Relaxed structures: Fm-3m KBr(110) on Pna21 BiInO3(100)

3 cells of KBr(110) on 2 of BiInO3(100), with [1-1-2] along [001]; the film is strained by +3.8% and −0.9% in the plane and −0.6% along its normal. The learned potential PET-MAD placed the film on the substrate, for up to three pairs of terminations. DFT then relaxed up to 6 Å on each side of the interface, with the rest of the substrate held and the rest of the film rigid, and the same atoms of each slab alone.

The interface (28 Bi, 24 Br, 28 In, 24 K and 84 O atoms), relaxed in r2SCAN+rVV10:
188
Lattice="0 8.3225 0 -11.2366 0 0 0 0 51.2" pbc="T T F"
O -7.299 1.858 6.628
O -1.681 1.858 6.628
O -7.404 5.842 6.557
O -1.785 5.842 6.557
Bi -8.197 0.002 7.089
Bi -2.579 0.002 7.089
O -10.504 3.949 7.255
O -4.886 3.949 7.255
Bi -8.383 4.308 7.747
Bi -2.765 4.308 7.747
In -5.674 5.933 7.679
In -0.056 5.933 7.679
In -11.212 2.031 7.75
In -5.594 2.031 7.75
O -6.259 8.033 7.942
O -0.64 8.033 7.942
O -9.364 6.187 8.521
O -3.746 6.187 8.521
O -9.441 1.15 8.643
O -3.823 1.15 8.643
O -6.72 5.354 9.443
O -1.101 5.354 9.443
O -6.467 1.953 9.704
O -0.849 1.953 9.704
O -9.111 3.852 10.243
O -3.492 3.852 10.243
Bi -5.655 8.252 10.253
Bi -0.037 8.252 10.253
In -8.456 1.85 10.519
In -2.838 1.85 10.519
In -8.458 5.98 10.559
In -2.839 5.98 10.559
O -7.795 8.021 10.837
O -2.177 8.021 10.837
Bi -5.622 4.11 10.968
Bi -0.004 4.11 10.968
O -10.337 6.107 11.562
O -4.718 6.107 11.562
O -10.143 1.204 11.797
O -4.524 1.204 11.797
O -7.333 5.366 12.325
O -1.715 5.366 12.325
O -7.53 1.941 12.573
O -1.912 1.941 12.573
Bi -8.42 8.309 13.203
Bi -2.802 8.309 13.203
O -10.594 3.872 13.276
O -4.975 3.872 13.276
In -11.235 1.855 13.554
In -5.616 1.855 13.554
In -5.62 6.017 13.553
In -0.002 6.017 13.553
O -6.261 8.034 13.831
O -0.643 8.034 13.831
Bi -8.435 4.148 13.904
Bi -2.816 4.148 13.904
O -9.325 6.102 14.534
O -3.706 6.102 14.534
O -9.521 1.204 14.782
O -3.903 1.204 14.782
O -6.712 5.366 15.31
O -1.094 5.366 15.31
O -6.516 1.941 15.559
O -0.897 1.941 15.559
Bi -5.625 8.309 16.189
Bi -0.007 8.309 16.189
O -9.07 3.872 16.261
O -3.452 3.872 16.261
In -8.429 1.855 16.54
In -2.811 1.855 16.54
In -8.425 6.017 16.538
In -2.807 6.017 16.538
O -7.784 8.034 16.817
O -2.166 8.034 16.817
Bi -11.229 4.148 16.89
Bi -5.611 4.148 16.89
O -10.339 6.102 17.52
O -4.721 6.102 17.52
O -10.143 1.204 17.768
O -4.524 1.204 17.768
O -7.333 5.366 18.296
O -1.715 5.366 18.296
O -7.53 1.941 18.544
O -1.912 1.941 18.544
O -10.594 3.872 19.247
O -4.975 3.872 19.247
Bi -8.42 8.309 19.175
Bi -2.802 8.309 19.175
In -11.235 1.855 19.526
In -5.616 1.855 19.526
In -5.62 6.017 19.524
In -0.002 6.017 19.524
O -6.261 8.034 19.803
O -0.643 8.034 19.803
Bi -8.435 4.148 19.876
Bi -2.816 4.148 19.876
O -9.325 6.102 20.506
O -3.706 6.102 20.506
O -9.521 1.204 20.754
O -3.903 1.204 20.754
O -6.712 5.366 21.282
O -1.094 5.366 21.282
O -6.505 1.924 21.511
O -0.909 1.917 21.522
Bi -11.23 8.285 22.148
Bi -5.618 8.268 22.095
O -9.035 3.869 22.244
O -3.439 3.851 22.28
In -8.41 1.835 22.49
In -2.773 1.798 22.526
In -8.393 5.991 22.544
In -2.782 6.028 22.552
O -7.757 8.007 22.72
Bi -11.206 4.081 22.842
Bi -5.561 4.132 22.83
O -2.114 8.011 22.937
O -10.354 6.102 23.399
O -4.747 6.098 23.459
O -4.488 1.183 23.63
O -10.141 1.171 23.686
O -1.701 5.259 24.299
O -7.505 1.945 24.469
O -7.436 5.397 24.506
O -1.81 1.962 24.586
Bi -8.403 0.011 25.141
O -10.558 3.833 25.09
O -5.038 3.881 25.117
In -5.609 1.758 25.299
In -0.053 6.17 25.294
Bi -2.823 0.173 25.406
In -5.561 6.113 25.506
In -11.1 1.758 25.573
Bi -2.987 3.978 25.83
O -6.288 8.085 25.795
O -0.739 8.064 25.936
Bi -8.645 4.259 25.985
O -3.92 1.836 26.491
O -3.744 5.879 26.482
O -9.309 1.314 26.557
O -9.681 6.022 26.565
Br -0.497 2.882 28.163
Br -6.811 5.366 28.326
K -9.232 7.914 28.508
K -1.871 5.791 28.675
K -5.16 2.503 28.778
Br -3.495 8.261 29.013
K -9.177 4.037 30.688
Br -7.398 1.285 30.791
K -1.593 1.36 30.931
Br -10.982 6.785 30.913
K -5.431 6.833 30.932
Br -3.502 4.111 30.952
Br -11.022 2.693 33.182
K -5.403 2.693 33.182
Br -7.276 5.467 33.182
K -1.658 5.467 33.182
K -9.149 8.241 33.182
Br -3.531 8.241 33.182
Br -7.276 1.306 35.482
K -1.658 1.306 35.482
K -9.149 4.08 35.482
Br -3.531 4.08 35.482
Br -11.022 6.854 35.482
K -5.403 6.854 35.482
Br -11.022 2.693 37.783
K -5.403 2.693 37.783
Br -7.276 5.467 37.783
K -1.658 5.467 37.783
K -9.149 8.241 37.783
Br -3.531 8.241 37.783
Br -7.276 1.306 40.083
K -1.658 1.306 40.083
K -9.149 4.08 40.083
Br -3.531 4.08 40.083
Br -11.022 6.854 40.083
K -5.403 6.854 40.083
Br -11.021 2.697 42.398
K -5.408 2.697 42.433
Br -7.275 5.471 42.398
K -1.663 5.471 42.433
K -9.154 8.246 42.433
Br -3.53 8.245 42.398
Br -7.277 1.302 44.642
K -1.651 1.307 44.58
K -9.142 4.081 44.58
Br -3.532 4.076 44.642
Br -11.023 6.851 44.642
K -5.396 6.855 44.58

The strained slab of Fm-3m KBr(110) alone (24 Br and 24 K atoms), relaxed in r2SCAN+rVV10:
48
Lattice="0 8.3225 0 -11.2366 0 0 0 0 30.24" pbc="T T F"
Br -11.007 2.69 7.113
Br -7.26 5.471 7.103
Br -3.519 8.236 7.111
K -5.392 2.678 7.172
K -1.654 5.464 7.175
K -9.152 8.235 7.177
K -1.654 1.308 9.327
K -9.135 4.079 9.321
K -5.396 6.849 9.332
Br -7.273 1.302 9.361
Br -3.527 4.076 9.367
Br -11.017 6.854 9.367
Br -11.017 2.692 11.676
K -5.399 2.692 11.676
Br -7.272 5.466 11.676
K -1.654 5.466 11.676
K -9.145 8.24 11.676
Br -3.526 8.24 11.676
Br -7.272 1.305 13.977
K -1.654 1.305 13.977
K -9.145 4.079 13.977
Br -3.526 4.079 13.977
Br -11.017 6.853 13.977
K -5.399 6.853 13.977
Br -11.017 2.692 16.277
K -5.399 2.692 16.277
Br -7.272 5.466 16.277
K -1.654 5.466 16.277
K -9.145 8.24 16.277
Br -3.526 8.24 16.277
Br -7.272 1.305 18.578
K -1.654 1.305 18.578
K -9.145 4.079 18.578
Br -3.526 4.079 18.578
Br -11.017 6.853 18.578
K -5.399 6.853 18.578
Br -11.017 2.696 20.893
K -5.404 2.696 20.927
Br -7.271 5.47 20.893
K -1.659 5.47 20.927
K -9.15 8.244 20.927
Br -3.526 8.244 20.893
Br -7.273 1.301 23.137
K -1.647 1.306 23.075
K -9.138 4.08 23.075
Br -3.527 4.075 23.137
Br -11.018 6.849 23.137
K -5.392 6.854 23.075
